Relaxed structures: R-3m Cs2O(0001) on P43212 ZnP2(001)

5 cells of Cs2O(0001) on 3 of ZnP2(001), with [10-10] along [110]; the film is strained by +2.9% and −1.0% in the plane and −1.0% along its normal. The learned potential PET-MAD placed the film on the substrate, for up to three pairs of terminations. DFT then relaxed up to 6 Å on each side of the interface, with the rest of the substrate held and the rest of the film rigid, and the same atoms of each slab alone.

The interface (30 Cs, 15 O, 48 P and 24 Zn atoms), relaxed in r2SCAN+rVV10:
117
Lattice="5.0366 5.0366 0 -10.0732 5.0366 0 0 0 48" pbc="T T F"
P -1.406 1.012 6.51
P -6.443 6.048 6.51
P -1.406 6.048 6.51
Zn -8.041 4.403 6.917
Zn -3.005 4.403 6.917
Zn 2.032 4.403 6.917
P 0.034 0.035 7.905
P -2.405 2.392 7.859
P -5.003 5.072 7.905
P 0.034 5.072 7.905
P -7.441 7.429 7.859
P -2.405 7.429 7.859
P 0.971 1.59 9.103
P -4.066 6.626 9.103
P 0.971 6.626 9.103
Zn -5.735 3.268 9.249
Zn -0.698 3.268 9.249
Zn -5.735 8.305 9.249
Zn -8.33 5.718 11.102
Zn -3.293 5.718 11.102
Zn 1.743 5.718 11.102
P -6.642 4.037 11.256
P -1.606 4.037 11.256
P 3.431 4.037 11.256
P -2.477 2.422 12.485
P -5.078 4.94 12.45
P -0.042 4.94 12.45
P -7.513 7.459 12.485
P -2.477 7.459 12.485
P -5.078 9.977 12.45
P -0.913 1.519 13.679
P -5.949 6.556 13.679
P -0.913 6.556 13.679
Zn -4.262 3.2 13.833
Zn 0.775 3.2 13.833
Zn -4.262 8.236 13.833
Zn -6.873 5.811 15.694
Zn -1.837 5.811 15.694
Zn 3.2 5.811 15.694
P -3.518 4.124 15.848
P 1.519 4.124 15.848
P -3.518 9.161 15.848
P -2.615 2.56 17.042
P 2.422 2.56 17.042
P -2.615 7.597 17.042
P -5.133 4.995 17.076
P -0.096 4.995 17.076
P 4.94 4.995 17.076
P -6.03 3.426 18.278
P -0.994 3.425 18.276
P -6.031 8.46 18.277
Zn 0.686 1.74 18.423
Zn -4.352 6.774 18.425
Zn 0.683 6.775 18.422
Zn -6.772 4.364 20.282
Zn -1.75 4.357 20.276
Zn 3.292 4.354 20.282
P -8.458 6.034 20.432
P -3.431 6.029 20.439
P 1.603 6.019 20.43
P -10.009 5.092 21.624
P -4.975 5.089 21.648
P 0.053 5.081 21.631
P -2.607 2.634 21.66
P 2.43 2.642 21.683
P -2.596 7.678 21.667
Zn -0.627 2.021 22.631
Zn -5.645 7.076 22.633
Zn -0.614 7.055 22.633
P -3.995 3.615 23.013
P 1.019 3.626 23.016
P -3.989 8.684 23.002
Cs -1.75 4.681 25.995
Cs 2.338 5.647 25.973
Cs 1.359 1.516 26.101
Cs -5.881 3.688 26.182
Cs -4.762 7.59 26.313
O 0.651 3.976 27.512
O -3.403 2.99 27.552
O 4.658 4.979 27.704
O -2.398 6.985 27.778
O -6.456 5.962 27.876
Cs -1.055 2.329 29.003
Cs 0.009 6.29 29.027
Cs 2.894 3.354 29.118
Cs -8.158 4.292 29.23
Cs -4.032 5.224 29.162
Cs -3.371 2.994 32.436
Cs 0.658 4.002 32.436
Cs 4.687 5.009 32.436
Cs -6.393 6.016 32.436
Cs -2.364 7.024 32.436
O -1.021 2.323 33.938
O 3.008 3.33 33.938
O -8.072 4.338 33.938
O -4.043 5.345 33.938
O -0.014 6.352 33.938
Cs 1.33 1.651 35.44
Cs -5.722 3.666 35.44
Cs -1.692 4.673 35.44
Cs 2.337 5.681 35.44
Cs -4.714 7.695 35.44
Cs -0.975 2.359 38.697
Cs 3.054 3.366 38.697
Cs -8.027 4.373 38.697
Cs -3.997 5.381 38.697
Cs 0.032 6.388 38.697
O 1.362 1.697 40.149
O -5.689 3.712 40.149
O -1.66 4.719 40.149
O 2.369 5.727 40.149
O -4.682 7.741 40.149
Cs -3.329 3.028 41.686
Cs 0.701 4.035 41.686
Cs 4.73 5.043 41.686
Cs -6.351 6.05 41.686
Cs -2.321 7.057 41.686

The strained slab of R-3m Cs2O(0001) alone (30 Cs and 15 O atoms), relaxed in r2SCAN+rVV10:
45
Lattice="5.0366 5.0366 0 -10.0732 5.0366 0 0 0 28.8" pbc="T T F"
Cs 1.321 1.633 6.624
Cs -5.731 3.642 6.619
Cs -1.696 4.654 6.624
Cs 2.329 5.656 6.625
Cs -4.719 7.673 6.621
O -3.38 2.973 8.113
O 0.651 3.981 8.129
O 4.681 4.987 8.12
O -6.401 5.995 8.114
O -2.372 7.001 8.121
Cs -1.035 2.296 9.607
Cs 3 3.301 9.608
Cs -8.082 4.313 9.606
Cs -4.055 5.318 9.605
Cs -0.025 6.33 9.608
Cs -3.355 3.003 12.907
Cs 0.675 4.01 12.907
Cs 4.704 5.018 12.907
Cs -6.377 6.025 12.907
Cs -2.347 7.032 12.907
O -1.004 2.331 14.409
O 3.025 3.339 14.409
O -8.055 4.346 14.409
O -4.026 5.353 14.409
O 0.003 6.361 14.409
Cs 1.346 1.66 15.911
Cs -5.705 3.674 15.911
Cs -1.676 4.682 15.911
Cs 2.353 5.689 15.911
Cs -4.698 7.704 15.911
Cs -0.959 2.367 19.168
Cs 3.071 3.375 19.168
Cs -8.01 4.382 19.168
Cs -3.981 5.389 19.168
Cs 0.049 6.397 19.168
O 1.379 1.706 20.619
O -5.673 3.72 20.619
O -1.643 4.728 20.619
O 2.386 5.735 20.619
O -4.665 7.75 20.619
Cs -3.312 3.036 22.156
Cs 0.717 4.044 22.156
Cs 4.747 5.051 22.156
Cs -6.334 6.058 22.156
Cs -2.305 7.066 22.156
